Relaxed surfaces of Nb4ZnSi (P4/mcc)

Miller indices refer to the conventional cell with roughly a = 6.3 Å, c = 5.2 Å. A slab's termination, or an adsorbate's site, needn't be the most stable one. Unless it was free, the lattice is the bulk crystal's, which may come from another functional.

A (310) slab (48 Nb, 12 Si and 12 Zn atoms), relaxed in r2SCAN:
72
Lattice="5.1117 0 0 0 19.6764 0 0 0 26.5858" pbc="T T F"
Zn 2.556 17.999 7.614
Si 5.106 8.129 7.922
Nb 2.555 1.622 8.099
Nb 5.108 10.876 8.137
Nb 0 15.929 8.075
Nb 2.558 6.017 8.229
Zn 1.286 13.643 8.936
Zn 3.825 13.644 8.936
Nb 0 18.243 8.985
Si 1.29 3.863 9.065
Si 3.821 3.863 9.065
Nb 2.554 8.52 9.053
Nb 0 1.582 9.337
Nb 2.555 11.252 9.419
Nb 2.555 16.099 9.522
Nb 0.001 6.161 9.593
Nb 2.555 19.469 9.914
Nb 0 9.546 10.204
Nb 0 15.322 10.847
Nb 2.556 2.339 10.924
Nb 0 12.123 10.903
Nb 2.556 5.311 10.959
Si 1.261 17.649 11.249
Si 3.851 17.649 11.249
Zn 1.327 7.677 11.446
Zn 3.784 7.677 11.445
Nb 0 3.7 11.482
Nb 2.556 13.458 11.545
Nb 0 0.277 11.637
Nb 2.556 10.081 11.765
Nb 2.556 15.969 12.739
Nb 0 6.062 13.049
Nb 2.556 19.199 13.037
Nb 0 9.434 13.207
Zn 1.275 1.968 13.293
Zn 3.837 1.968 13.293
Si 1.267 11.806 13.293
Si 3.844 11.806 13.293
Nb 0 14.178 13.378
Nb 2.556 4.412 13.549
Nb 0 17.549 13.537
Nb 2.556 7.643 13.847
Nb 2.555 13.531 14.821
Nb 0 3.659 14.949
Nb 2.556 10.154 15.041
Nb 0 0.235 15.104
Zn 1.328 15.935 15.141
Zn 3.784 15.935 15.14
Si 1.261 5.963 15.337
Si 3.851 5.963 15.337
Nb 2.555 18.301 15.626
Nb 2.556 1.596 15.662
Nb 0 8.29 15.739
Nb 0 11.488 15.683
Nb 0 14.066 16.382
Nb 2.556 4.142 16.672
Nb 5.111 17.451 16.993
Nb 2.556 7.512 17.064
Nb 0 2.353 17.249
Nb 2.557 12.36 17.167
Si 1.29 0.072 17.521
Si 3.821 0.072 17.521
Nb 2.558 15.091 17.532
Nb 0 5.368 17.601
Zn 1.287 9.968 17.65
Zn 3.825 9.968 17.65
Nb 0.004 12.736 18.449
Nb 2.554 17.595 18.357
Nb 2.557 2.313 18.487
Nb 0 7.683 18.511
Si 0.006 15.482 18.663
Zn 2.555 5.613 18.972

A (221) slab (48 Nb, 12 Si and 12 Zn atoms), relaxed in r2SCAN:
72
Lattice="8.7995 0 0 4.3998 11.1299 0 0 0 26.8253" pbc="T T F"
Zn 8.594 8.089 7.682
Si 4.467 8.129 7.83
Nb 10.984 9.386 7.916
Nb 6.761 1.143 7.992
Nb 11.036 6.803 8.248
Nb 9.803 3.967 8.53
Nb 3.432 4.075 8.472
Si 4.358 10.573 8.681
Zn 8.78 10.632 8.664
Nb 2.106 0.939 8.777
Nb 6.528 9.131 9.256
Nb 5.13 6.194 9.378
Nb 8.082 6.136 9.482
Zn 4.514 1.817 9.646
Nb 6.694 3.453 9.705
Si 8.701 1.798 9.756
Nb 6.648 0.182 10.297
Nb 9.583 8.49 10.34
Nb 3.633 8.549 10.365
Nb 11.008 5.667 10.718
Zn 4.394 4.094 10.928
Si 8.887 4.122 10.932
Nb 2.174 2.529 11.084
Nb 5.163 10.919 11.275
Nb 8.034 10.898 11.353
Nb 6.641 7.972 11.618
Si 8.82 6.495 11.93
Zn 4.432 6.482 11.955
Nb 6.686 4.948 12.122
Nb 7.986 2.106 12.318
Nb 5.205 2.046 12.428
Nb 10.958 10.294 12.689
Zn 4.413 8.835 12.926
Si 8.794 8.843 12.888
Nb 10.96 7.349 13.194
Nb 3.561 4.405 13.439
Nb 9.639 4.463 13.386
Nb 2.239 1.519 13.631
Si 4.405 0.025 13.937
Zn 8.787 0.033 13.899
Nb 6.641 9.704 14.136
Nb 7.994 6.822 14.397
Nb 5.214 6.762 14.507
Nb 6.513 3.92 14.703
Si 4.379 2.373 14.895
Zn 8.768 2.386 14.87
Nb 6.558 0.896 15.208
Nb 3.636 9.078 15.55
Nb 9.565 9.1 15.472
Nb 11.026 6.339 15.742
Si 4.312 4.746 15.893
Zn 8.805 4.774 15.898
Nb 2.191 3.201 16.107
Nb 0.767 0.32 16.46
Nb 3.616 0.378 16.485
Nb 6.552 8.686 16.529
Nb 6.506 5.415 17.12
Si 4.498 7.07 17.069
Zn 8.685 7.051 17.179
Nb 5.117 2.732 17.343
Nb 8.069 2.674 17.447
Nb 11.071 10.867 17.569
Nb 11.093 7.929 18.048
Si 4.441 9.425 18.145
Zn 8.819 9.366 18.162
Nb 3.397 4.901 18.296
Nb 9.768 4.793 18.353
Nb 2.163 2.065 18.578
Nb 6.438 7.725 18.834
Nb 6.615 10.612 18.909
Si 8.732 0.739 18.995
Zn 4.605 0.779 19.144

A (332) slab (72 Nb, 18 Si and 18 Zn atoms), relaxed in r2SCAN:
108
Lattice="8.7995 0 0 0 17.6803 0 0 0 25.0919" pbc="T T F"
Zn 8.676 7.71 7.317
Zn 4.524 16.55 7.317
Si 4.366 7.775 7.405
Si 0.034 16.615 7.405
Nb 2.21 0.452 7.581
Nb 1.042 3.444 7.643
Nb 3.416 3.551 7.583
Nb 2.189 9.292 7.581
Nb 3.358 12.284 7.643
Nb 0.984 12.391 7.583
Nb 2.22 6.363 7.779
Nb 2.179 15.203 7.779
Si 8.728 1.158 8.506
Si 4.471 9.998 8.506
Zn 4.535 1.193 8.58
Zn 8.665 10.033 8.58
Nb 6.705 2.847 8.687
Nb 5.107 5.637 8.701
Nb 6.494 11.687 8.687
Nb 8.092 14.477 8.701
Nb 8.053 5.528 8.845
Nb 5.147 14.368 8.845
Nb 6.494 8.392 8.936
Nb 6.705 17.232 8.936
Nb 0.772 7.763 9.946
Nb 3.628 16.603 9.946
Nb 2.14 1.749 10.04
Si 0.064 3.345 10.029
Zn 4.41 3.332 10.021
Nb 2.204 4.893 10.007
Nb 3.622 7.861 9.967
Nb 2.26 10.589 10.04
Si 4.336 12.186 10.029
Zn 8.789 12.173 10.021
Nb 2.196 13.733 10.007
Nb 0.778 16.701 9.967
Nb 8.019 1.165 11.16
Nb 6.655 7.051 11.194
Nb 5.18 10.006 11.16
Nb 6.545 15.891 11.194
Nb 5.23 1.116 11.277
Nb 6.68 4.028 11.32
Si 0.028 5.568 11.32
Zn 4.434 5.579 11.31
Nb 7.969 9.956 11.277
Nb 6.519 12.869 11.32
Si 4.372 14.408 11.32
Zn 8.765 14.419 11.31
Nb 2.223 0.439 12.455
Nb 0.827 3.368 12.519
Si 0.009 7.786 12.546
Zn 4.427 7.786 12.546
Nb 2.177 9.279 12.455
Nb 3.573 12.208 12.519
Si 4.391 16.626 12.546
Zn 8.772 16.626 12.546
Nb 3.573 3.363 12.573
Nb 2.177 6.293 12.637
Nb 0.827 12.203 12.573
Nb 2.223 15.133 12.637
Si 4.372 1.163 13.772
Zn 8.765 1.152 13.782
Nb 6.519 2.703 13.772
Nb 7.969 5.615 13.815
Si 0.028 10.004 13.772
Zn 4.434 9.993 13.782
Nb 6.68 11.543 13.772
Nb 5.23 14.455 13.815
Nb 5.18 5.566 13.932
Nb 6.655 8.521 13.898
Nb 8.019 14.406 13.932
Nb 6.545 17.361 13.898
Nb 2.196 1.838 15.085
Si 4.336 3.386 15.063
Zn 8.789 3.399 15.071
Nb 2.26 4.982 15.052
Nb 3.622 7.711 15.125
Nb 0.772 7.809 15.146
Nb 2.204 10.678 15.085
Si 0.064 12.226 15.063
Zn 4.41 12.239 15.071
Nb 2.14 13.822 15.052
Nb 0.778 16.551 15.125
Nb 3.628 16.649 15.146
Nb 5.147 1.204 16.247
Nb 6.494 7.18 16.156
Nb 8.053 10.044 16.247
Nb 6.705 16.02 16.156
Nb 8.092 1.094 16.391
Nb 6.494 3.885 16.404
Nb 5.107 9.934 16.391
Nb 6.705 12.725 16.404
Zn 8.665 5.539 16.512
Zn 4.535 14.379 16.512
Si 4.471 5.574 16.586
Si 8.728 14.414 16.586
Nb 2.179 0.368 17.313
Nb 2.22 9.208 17.313
Nb 3.358 3.287 17.449
Nb 1.042 12.128 17.449
Nb 0.984 3.18 17.509
Nb 2.189 6.279 17.511
Nb 3.416 12.02 17.509
Nb 2.21 15.119 17.511
Si 4.366 7.796 17.687
Si 0.034 16.637 17.687
Zn 8.676 7.862 17.774
Zn 4.524 16.702 17.774

A (201) slab (32 Nb, 8 Si and 8 Zn atoms), relaxed in r2SCAN:
48
Lattice="6.2222 0 0 0 11.968 0 0 0 24.482" pbc="T T F"
Zn 0.017 7.735 7.395
Si 3.058 1.721 7.517
Nb 5.249 3.449 7.7
Nb 3.909 9.537 7.676
Nb 5.012 0.096 7.855
Nb 4.205 6.012 7.95
Si 2.961 3.872 8.798
Nb 0.904 5.54 8.825
Zn 0.109 9.863 8.768
Nb 2.251 11.519 8.836
Nb 0.918 2.26 9.076
Nb 2.232 8.215 9.151
Nb 4.045 1.706 10.018
Nb 5.242 7.567 10.001
Zn 6.211 0.037 10.244
Si 3.09 6.007 10.274
Nb 5.137 4.426 10.422
Nb 4.126 10.399 10.422
Nb 2.159 3.814 11.349
Nb 0.999 9.748 11.389
Zn 6.196 2.215 11.587
Si 3.159 8.202 11.594
Nb 2.14 0.614 11.75
Nb 1.023 6.635 11.729
Nb 4.082 6.016 12.732
Nb 5.199 11.962 12.753
Zn 0.026 4.414 12.895
Si 3.063 10.396 12.888
Nb 4.064 2.815 13.133
Nb 5.223 8.85 13.093
Nb 1.085 2.203 14.06
Nb 2.096 8.198 14.06
Si 3.133 0.622 14.207
Zn 0.012 6.593 14.238
Nb 2.177 4.923 14.464
Nb 0.98 11.031 14.481
Nb 3.99 10.382 15.33
Nb 5.304 4.37 15.406
Nb 3.972 7.078 15.646
Nb 5.318 1.089 15.657
Si 3.261 2.758 15.684
Zn 6.113 8.735 15.714
Nb 2.018 0.618 16.532
Nb 1.21 6.533 16.627
Nb 0.974 3.18 16.782
Nb 2.313 9.06 16.806
Si 3.165 4.908 16.965
Zn 6.205 10.863 17.087

A (210) slab (32 Nb, 8 Si and 8 Zn atoms), relaxed in r2SCAN with the first 19 atoms held:
48
Lattice="5.1117 0 0 0 13.9133 0 0 0 25.5185" pbc="T T F"
Nb 0 1.304 10.74
Nb 2.556 2.843 11.253
Nb 2.556 13.515 11.591
Nb 2.556 8.746 11.712
Zn 1.278 11.131 11.652
Zn 3.834 11.131 11.652
Nb 2.556 5.505 12.05
Nb 0 7.044 12.563
Si 1.278 1.391 13.043
Si 3.834 1.391 13.043
Nb 0 3.694 12.955
Nb 0 13.002 13.131
Nb 0 9.652 13.523
Nb 2.556 11.191 14.036
Zn 1.278 5.565 14.434
Zn 3.834 5.565 14.434
Nb 2.556 7.95 14.374
Nb 2.556 3.181 14.495
Nb 2.556 13.853 14.833
Si 1.229 12.361 7.407
Si 3.882 12.361 7.407
Nb 0 0.671 7.72
Nb 0 10.04 7.782
Nb 0 6.819 8.118
Nb 2.556 8.31 8.557
Zn 1.301 2.802 8.761
Zn 3.81 2.802 8.761
Nb 2.556 0.216 8.905
Nb 2.556 5.255 8.915
Nb 2.556 10.954 9.186
Nb 0 12.582 9.775
Nb 0 9.246 10.228
Si 1.264 6.957 10.326
Si 3.847 6.957 10.326
Nb 0 4.666 10.361
Nb 0 1.497 15.371
Nb 0 12.006 15.726
Si 1.258 9.699 15.754
Si 3.854 9.699 15.754
Nb 0 7.37 16.064
Nb 0 4.082 16.306
Nb 2.556 5.488 16.754
Nb 2.556 2.483 16.921
Nb 2.556 11.376 17.197
Zn 1.272 13.886 17.343
Zn 3.839 13.886 17.343
Nb 2.556 8.302 17.442
Nb 0 9.919 17.933

A (102) slab (40 Nb, 10 Si and 10 Zn atoms), relaxed in r2SCAN with the first 24 atoms held:
60
Lattice="6.2222 0 0 0 13.4534 0 0 0 26.1648" pbc="T T F"
Nb 1.012 0.916 10.959
Nb 5.21 7.642 10.959
Zn 0 3.399 11.321
Zn 0 10.126 11.321
Nb 1.012 5.882 11.682
Nb 5.21 12.609 11.682
Nb 4.063 4.821 12.118
Nb 2.16 11.547 12.118
Si 3.111 0.521 12.503
Si 3.111 7.248 12.503
Nb 2.16 2.948 12.887
Nb 4.063 9.675 12.887
Nb 5.21 1.887 13.323
Nb 1.012 8.613 13.323
Zn 0 4.37 13.685
Zn 0 11.097 13.685
Nb 1.012 0.126 14.046
Nb 5.21 6.853 14.046
Nb 2.16 5.792 14.482
Nb 4.063 12.518 14.482
Si 3.111 1.492 14.867
Si 3.111 8.219 14.867
Nb 4.063 3.919 15.252
Nb 2.16 10.646 15.252
Nb 3.842 2.859 7.835
Si 3.068 5.393 7.756
Nb 2.38 9.585 7.835
Si 3.154 12.12 7.756
Nb 2.068 0.958 8.294
Nb 4.154 7.685 8.294
Nb 0.987 6.71 8.719
Nb 5.235 13.437 8.719
Zn 0.015 2.483 8.81
Zn 6.207 9.209 8.81
Nb 5.166 4.908 9.355
Nb 1.057 11.635 9.355
Nb 2.099 3.892 9.679
Nb 4.123 10.618 9.679
Si 3.098 6.264 10.167
Si 3.125 12.991 10.167
Nb 4.079 1.976 10.513
Nb 2.143 8.703 10.513
Nb 1.054 2.864 15.632
Nb 5.168 9.591 15.632
Zn 0.027 5.357 16.03
Zn 6.195 12.084 16.03
Nb 5.176 1.087 16.493
Nb 1.046 7.814 16.493
Nb 2.15 0.015 16.837
Nb 4.073 6.742 16.837
Si 3.121 2.403 17.31
Si 3.102 9.129 17.31
Nb 2.209 4.808 17.503
Nb 4.014 11.535 17.503
Nb 5.16 3.853 17.904
Nb 1.062 10.58 17.904
Nb 0.789 2.28 18.349
Nb 5.433 9.006 18.349
Zn 0.058 6.292 18.525
Zn 6.164 13.019 18.525
